Relaxed surfaces of MgIrFe (P4/nmm)

Miller indices refer to the conventional cell with roughly a = 3.0 Å, c = 10.0 Å. A slab's termination, or an adsorbate's site, needn't be the most stable one. Unless it was free, the lattice is the bulk crystal's, which may come from another functional.

A (001) slab (4 Fe, 4 Ir and 4 Mg atoms, net moment 13.7 μB), relaxed in r2SCAN:
12
Lattice="2.9921 0 0 0 2.9921 0 0 0 32.1005" pbc="T T F"
Mg 2.244 2.244 7.194
Ir 0.748 0.748 8.809
Fe 2.244 2.244 10.253
Fe 0.748 0.748 11.715
Ir 2.244 2.244 13.152
Mg 0.748 0.748 14.819
Mg 2.244 2.244 17.281
Ir 0.748 0.748 18.949
Fe 2.244 2.244 20.386
Fe 0.748 0.748 21.848
Ir 2.244 2.244 23.292
Mg 0.748 0.748 24.907

A (110) slab (10 Fe, 10 Ir and 10 Mg atoms, net moment 35.5 μB), relaxed in r2SCAN:
30
Lattice="4.2314 0 0 0 10.1154 0 0 0 22.7829" pbc="T T F"
Mg 0 1.434 6.832
Mg 2.116 8.682 6.832
Fe 0 4.332 7.2
Fe 2.116 5.784 7.2
Ir 2.116 3.084 7.28
Ir 0 7.031 7.28
Mg 2.116 1.183 9.148
Mg 0 8.932 9.148
Ir 0 2.862 9.274
Ir 2.116 7.253 9.274
Fe 2.116 4.329 9.379
Fe 0 5.787 9.379
Mg 0 1.156 11.391
Ir 2.116 2.797 11.391
Fe 0 4.28 11.391
Fe 2.116 5.836 11.391
Ir 0 7.318 11.391
Mg 2.116 8.959 11.391
Fe 2.116 4.329 13.404
Fe 0 5.787 13.404
Ir 0 2.862 13.508
Ir 2.116 7.253 13.508
Mg 2.116 1.183 13.635
Mg 0 8.932 13.635
Ir 2.116 3.084 15.503
Ir 0 7.031 15.503
Fe 0 4.332 15.583
Fe 2.116 5.784 15.583
Mg 0 1.434 15.951
Mg 2.116 8.682 15.951

A (111) slab (10 Fe, 10 Ir and 10 Mg atoms, net moment 35.7 μB), relaxed in r2SCAN:
30
Lattice="4.2314 0 0 2.1157 10.3343 0 0 0 24.1729" pbc="T T F"
Mg 4.231 1.55 6.824
Ir 2.116 2.94 7.648
Fe 4.231 4.168 7.879
Fe 2.116 5.561 8.182
Mg 2.116 8.408 8.371
Ir 4.231 6.752 8.541
Mg 2.116 0.574 8.962
Ir 4.231 2.223 9.521
Fe 2.116 3.631 9.983
Fe 4.231 5.06 10.319
Ir 2.116 6.502 10.542
Mg 4.231 8.146 10.795
Mg 4.231 0.058 11.163
Ir 2.116 1.644 11.544
Fe 4.231 3.103 11.898
Fe 2.116 4.633 12.275
Ir 4.231 6.091 12.629
Mg 2.116 7.677 13.01
Mg 4.231 9.924 13.378
Ir 4.231 1.234 13.631
Fe 2.116 2.676 13.854
Fe 4.231 4.104 14.19
Ir 2.116 5.512 14.652
Mg 4.231 7.162 15.211
Ir 2.116 0.983 15.632
Mg 2.116 9.662 15.802
Fe 4.231 2.175 15.991
Fe 2.116 3.567 16.294
Ir 4.231 4.795 16.525
Mg 2.116 6.185 17.349

A (101) slab (8 Fe, 8 Ir and 8 Mg atoms, net moment 29.5 μB), relaxed in r2SCAN:
24
Lattice="2.9921 0 0 0 10.5487 0 0 0 25.0572" pbc="T T F"
Mg 2.244 7.508 6.916
Fe 0.748 3.345 7.483
Ir 0.748 5.763 8.161
Ir 2.244 1.6 8.383
Mg 0.748 9.949 8.946
Fe 2.244 4.144 9.4
Mg 2.244 7.062 9.961
Fe 0.748 2.291 10.279
Ir 2.244 0.351 11.07
Ir 0.748 5.142 11.173
Mg 0.748 8.871 11.986
Fe 2.244 3.278 12.135
Fe 0.748 1.33 12.922
Mg 2.244 6.286 13.071
Ir 2.244 10.015 13.884
Ir 0.748 4.257 13.988
Fe 2.244 2.316 14.778
Mg 0.748 8.095 15.097
Fe 0.748 0.464 15.657
Mg 2.244 5.207 16.112
Ir 0.748 3.008 16.674
Ir 2.244 9.393 16.897
Fe 2.244 1.262 17.574
Mg 0.748 7.649 18.141

A (112) slab (12 Fe, 12 Ir and 12 Mg atoms, net moment 41.3 μB), relaxed in r2SCAN:
36
Lattice="4.2314 0 0 0 10.9648 0 0 0 27.0372" pbc="T T F"
Mg 0 1.572 6.931
Ir 2.116 2.683 8.041
Fe 0 3.836 8.519
Mg 2.116 0.182 8.902
Fe 2.116 5.116 9.08
Ir 0 6.201 9.666
Ir 0 1.621 9.757
Mg 2.116 7.835 9.768
Fe 2.116 2.885 10.485
Mg 0 10.06 10.786
Fe 0 4.189 11.097
Ir 2.116 0.619 11.597
Ir 2.116 5.54 11.584
Mg 0 7.081 12.131
Fe 0 1.955 12.282
Mg 2.116 9.179 12.833
Fe 2.116 3.356 12.95
Ir 0 10.67 13.469
Ir 0 4.728 13.568
Fe 2.116 1.077 14.088
Mg 2.116 6.218 14.204
Fe 0 2.478 14.755
Mg 0 8.317 14.906
Ir 2.116 3.814 15.44
Ir 2.116 9.857 15.453
Fe 0 0.244 15.94
Mg 0 5.337 16.252
Fe 2.116 1.548 16.552
Ir 0 2.812 17.28
Mg 2.116 7.563 17.27
Ir 0 9.197 17.371
Fe 2.116 10.282 17.957
Mg 2.116 4.251 18.135
Fe 0 0.597 18.518
Ir 2.116 1.75 18.997
Mg 0 2.861 20.107

A (103) slab (10 Fe, 10 Ir and 10 Mg atoms, net moment 36.7 μB), relaxed in r2SCAN with the first 12 atoms held:
30
Lattice="2.9921 0 0 0 13.5239 0 0 0 25.3645" pbc="T T F"
Ir 0.748 2.918 11.32
Mg 2.244 5.16 11.31
Fe 2.244 0.856 11.491
Fe 0.748 12.29 11.636
Mg 0.748 7.986 11.817
Ir 2.244 10.228 11.806
Mg 2.244 3.174 13.548
Ir 0.748 0.932 13.558
Fe 2.244 12.394 13.729
Fe 0.748 10.304 13.874
Ir 2.244 8.242 14.044
Mg 0.748 6 14.055
Fe 0.748 2.969 7.311
Mg 0.748 12.272 7.319
Ir 2.244 0.972 7.41
Mg 2.244 7.017 8.75
Ir 0.748 4.845 9.05
Fe 2.244 2.843 9.33
Fe 0.748 0.761 9.419
Mg 0.748 9.962 9.519
Ir 2.244 12.195 9.559
Mg 2.244 1.198 15.846
Ir 0.748 12.489 15.805
Fe 2.244 10.4 15.946
Fe 0.748 8.317 16.034
Ir 2.244 6.315 16.314
Mg 0.748 4.143 16.615
Ir 0.748 10.188 17.954
Mg 2.244 12.412 18.045
Fe 2.244 8.191 18.053

A (213) slab (18 Fe, 18 Ir and 18 Mg atoms, net moment 65.3 μB), relaxed in r2SCAN:
54
Lattice="6.6905 0 0 -1.3381 10.8828 0 0 0 25.4329" pbc="T T F"
Mg 2.484 9.752 7.039
Fe 4.819 6.993 7.28
Ir 0.246 8.29 7.514
Mg 3.104 2.883 7.977
Mg -0.298 10.822 8.239
Ir 4.867 4.769 8.396
Fe 0.348 5.969 8.462
Fe 2.38 7.497 8.603
Ir 4.418 9.004 8.595
Mg 0.258 3.248 9.115
Mg 5.053 0.613 9.452
Ir 2.341 4.949 9.522
Ir 1.723 9.707 9.678
Fe 4.338 6.587 9.882
Fe -0.278 8.096 9.864
Mg 2.336 1.243 10.703
Mg 4.368 3.649 10.753
Ir -0.308 5.431 10.85
Ir -0.978 10.311 10.88
Fe 1.712 7.003 10.995
Fe 3.692 8.698 11
Mg 1.677 4.131 11.993
Ir 4.334 0.015 12.054
Mg 6.341 1.763 12.05
Fe 1.022 9.216 12.088
Ir 3.684 5.888 12.194
Fe 5.699 7.53 12.189
Ir 1.669 0.529 13.239
Fe 5.006 9.77 13.244
Fe 2.992 8.083 13.345
Mg 3.676 2.286 13.44
Mg 5.701 4.654 13.383
Ir 1.019 6.402 13.379
Fe 0.323 8.601 14.433
Fe 2.302 10.296 14.438
Ir 5.66 0.985 14.583
Ir 4.992 6.988 14.553
Mg 0.984 2.767 14.68
Mg 3.016 5.173 14.73
Fe 4.292 9.204 15.569
Fe -0.324 10.713 15.55
Ir 2.291 7.592 15.755
Ir 3.012 1.468 15.911
Mg 0.299 5.804 15.981
Mg 5.095 3.169 16.318
Ir -0.403 8.295 16.838
Fe 1.635 9.802 16.83
Fe 5.004 0.448 16.971
Ir 0.486 1.647 17.036
Mg 4.312 6.478 17.193
Mg 2.248 3.534 17.456
Ir 3.768 9.01 17.919
Fe -0.805 10.306 18.153
Mg 1.53 7.547 18.394

A (313) slab (24 Fe, 24 Ir and 24 Mg atoms, net moment 88.3 μB), relaxed in r2SCAN:
72
Lattice="9.4618 0 0 0.9462 10.5061 0 0 0 25.5097" pbc="T T F"
Ir 8.833 8.161 7.416
Mg 1.56 9.846 7.422
Mg 2.506 2.648 7.697
Fe 4.318 6.99 7.708
Fe 9.003 5.726 8.176
Ir 6.297 8.406 8.169
Mg 7.16 0.01 8.379
Ir 4.094 4.594 8.457
Mg 9.042 2.788 8.598
Fe 1.421 7.248 8.613
Fe 6.208 5.889 8.99
Ir 3.37 8.806 9.023
Mg 4.283 0.216 9.14
Mg 6.087 3.05 9.325
Ir 1.447 4.554 9.253
Fe 8.087 7.495 9.635
Ir 9.957 9.226 9.876
Fe 3.287 6.225 10.007
Mg 1.465 0.608 10.126
Ir 8.046 4.706 10.227
Fe 5.266 7.824 10.384
Mg 3.341 3.172 10.6
Fe 9.961 6.365 10.838
Ir 7.121 9.552 10.77
Mg 8.031 0.981 11.073
Ir 5.225 5.001 11.15
Fe 2.365 8.15 11.258
Mg 0.511 3.41 11.526
Ir 4.289 9.843 11.608
Fe 7.123 6.616 11.736
Mg 5.192 1.203 12.031
Ir 2.379 5.223 12.133
Fe 9.001 8.391 12.094
Mg 7.09 3.665 12.497
Fe 4.265 6.944 12.546
Ir 1.392 10.16 12.467
Mg 2.372 1.448 13.013
Ir 9.016 5.459 13.043
Fe 6.142 8.675 12.963
Fe 1.407 7.228 13.416
Ir 8.029 10.396 13.377
Mg 4.27 3.91 13.479
Fe 3.285 9.003 13.774
Ir 6.119 5.776 13.901
Mg 8.951 1.703 13.984
Fe 8.043 7.469 14.252
Ir 4.236 0.111 14.359
Mg 1.431 4.132 14.437
Ir 3.287 6.067 14.74
Fe 9.908 9.254 14.671
Mg 6.121 1.941 14.91
Fe 5.142 7.795 15.126
Ir 1.416 0.406 15.282
Mg 7.996 4.505 15.383
Fe 7.12 9.394 15.503
Ir 9.913 6.393 15.634
Fe 2.321 8.124 15.875
Mg 3.375 2.063 16.185
Ir 8.015 0.559 16.257
Mg 5.179 4.897 16.37
Ir 7.038 6.813 16.487
Fe 4.2 9.73 16.52
Mg 0.419 2.325 16.911
Fe 8.987 8.371 16.897
Ir 5.367 0.519 17.053
Mg 2.302 5.103 17.13
Ir 4.111 7.213 17.341
Fe 1.405 9.893 17.334
Mg 6.956 2.465 17.812
Fe 6.09 8.629 17.802
Mg 8.848 5.773 18.087
Ir 1.575 7.458 18.094
